Relaxed structures from a DFT study of S substituting for W at the (112)[1-10] symmetric tilt grain boundary in C11b WSi2

They can include metastable forms and reference structures, such as a clean host or a free molecule. Learned potentials proposed many of the starting structures, and made any amorphous part.

A slab (112 Si and 56 W atoms), relaxed in r2SCAN with the first 20 atoms held:
168
Lattice="9.0838 0 0 4.5419 9.0292 0 0 0 40.47" pbc="T T F"
Si 5.676 2.762 17.906
Si 10.218 2.762 17.906
Si 5.676 7.276 17.906
Si 10.218 7.276 17.906
Si 3.405 4.038 18.129
Si 7.947 4.038 18.129
Si 7.947 8.552 18.129
Si 12.489 8.552 18.129
W 1.134 0.542 19.252
W 5.676 0.542 19.252
W 5.676 5.057 19.252
W 10.218 5.057 19.252
Si 3.405 4.036 20.371
Si 7.947 4.036 20.371
Si 7.947 8.551 20.371
Si 12.489 8.551 20.371
Si 5.676 2.761 20.596
Si 10.218 2.761 20.596
Si 5.676 7.275 20.596
Si 10.218 7.275 20.596
Si 3.405 2.213 6.502
Si 7.947 2.213 6.502
Si 3.405 6.727 6.502
Si 7.947 6.727 6.502
W 5.676 2.813 7.374
W 10.218 2.813 7.374
W 5.676 7.327 7.374
W 10.218 7.327 7.374
Si 3.405 4.01 7.986
Si 7.947 4.01 7.986
Si 7.947 8.525 7.986
Si 12.489 8.525 7.986
Si 1.134 0.601 8.485
Si 5.676 0.601 8.485
Si 5.676 5.115 8.485
Si 10.218 5.115 8.485
W 3.405 1.74 9.262
W 7.947 1.74 9.262
W 3.405 6.254 9.262
W 7.947 6.254 9.262
Si 5.676 2.853 9.885
Si 10.218 2.853 9.885
Si 5.676 7.367 9.885
Si 10.218 7.367 9.885
Si 3.405 3.996 10.537
Si 7.947 3.996 10.537
Si 7.947 8.51 10.537
Si 12.489 8.51 10.537
W 1.134 0.604 11.21
W 5.676 0.604 11.21
W 5.676 5.119 11.21
W 10.218 5.119 11.21
Si 3.405 1.728 11.841
Si 7.947 1.728 11.841
Si 3.405 6.243 11.841
Si 7.947 6.243 11.841
Si 5.676 2.862 12.528
Si 10.218 2.862 12.528
Si 5.676 7.376 12.528
Si 10.218 7.376 12.528
W 3.405 3.992 13.151
W 7.947 3.992 13.151
W 7.947 8.507 13.151
W 12.489 8.507 13.151
Si 1.134 0.593 13.814
Si 5.676 0.593 13.814
Si 5.676 5.107 13.814
Si 10.218 5.107 13.814
Si 3.405 1.728 14.492
Si 7.947 1.728 14.492
Si 3.405 6.243 14.492
Si 7.947 6.243 14.492
W 5.676 2.853 15.15
W 10.218 2.853 15.15
W 5.676 7.368 15.15
W 10.218 7.368 15.15
Si 3.405 3.989 15.692
Si 7.947 3.989 15.692
Si 7.947 8.503 15.692
Si 12.489 8.503 15.692
Si 1.134 0.586 16.48
Si 5.676 0.586 16.48
Si 5.676 5.101 16.48
Si 10.218 5.101 16.48
W 3.405 1.722 17.039
W 7.947 1.722 17.039
W 3.405 6.237 17.039
W 7.947 6.237 17.039
W 3.405 1.721 21.464
W 7.947 1.721 21.463
W 3.405 6.236 21.463
W 7.947 6.236 21.463
Si 1.135 0.584 22.018
Si 5.676 0.584 22.018
Si 5.676 5.099 22.018
Si 10.218 5.099 22.019
Si 3.405 3.986 22.808
Si 7.947 3.987 22.808
Si 7.947 8.501 22.809
Si 12.489 8.501 22.808
W 5.676 2.851 23.351
W 10.218 2.851 23.351
W 5.676 7.365 23.351
W 10.218 7.365 23.351
Si 3.405 1.729 24.011
Si 7.947 1.729 24.009
Si 3.405 6.243 24.01
Si 7.947 6.244 24.01
Si 1.134 0.591 24.683
Si 5.676 0.591 24.684
Si 5.676 5.106 24.684
Si 10.217 5.107 24.686
W 3.405 3.991 25.354
W 7.947 3.99 25.35
W 7.947 8.505 25.353
W 12.489 8.505 25.353
Si 5.676 2.868 25.974
Si 10.218 2.869 25.978
Si 5.676 7.383 25.977
Si 10.218 7.381 25.975
Si 3.403 1.729 26.66
Si 7.949 1.729 26.652
Si 3.405 6.245 26.661
Si 7.947 6.245 26.661
W 1.136 0.61 27.291
W 5.675 0.609 27.293
W 5.679 5.125 27.291
W 10.215 5.126 27.293
Si 3.403 4.004 27.957
Si 7.949 4.003 27.956
Si 7.947 8.514 27.957
Si 12.488 8.514 27.961
Si 5.674 2.86 28.607
Si 10.219 2.87 28.632
Si 5.672 7.374 28.627
Si 10.221 7.369 28.619
W 7.942 1.739 29.24
W 3.411 6.25 29.248
W 3.409 1.739 29.26
W 7.938 6.259 29.262
Si 1.137 0.607 29.912
Si 5.672 0.613 29.939
Si 5.679 5.135 29.932
Si 10.218 5.151 29.97
Si 3.401 3.997 30.575
Si 7.948 4 30.575
Si 7.952 8.502 30.588
Si 12.487 8.505 30.598
W 5.684 2.866 31.184
W 10.21 2.88 31.165
W 5.661 7.391 31.22
W 10.232 7.391 31.2
Si 7.964 1.746 31.85
Si 3.389 1.753 31.964
Si 3.379 6.246 31.973
Si 7.979 6.249 31.983
Si 1.17 0.649 32.471
Si 5.673 5.093 32.522
Si 5.639 0.653 32.596
Si 10.205 5.075 32.645
W 7.903 3.909 33.102
W 3.412 3.981 33.055
W 7.952 8.451 33.092
W 12.49 8.546 33.144
Si 5.587 3.037 33.813
Si 10.222 7.584 33.832
Si 5.683 7.862 33.956
Si 7.979 1.738 34.278
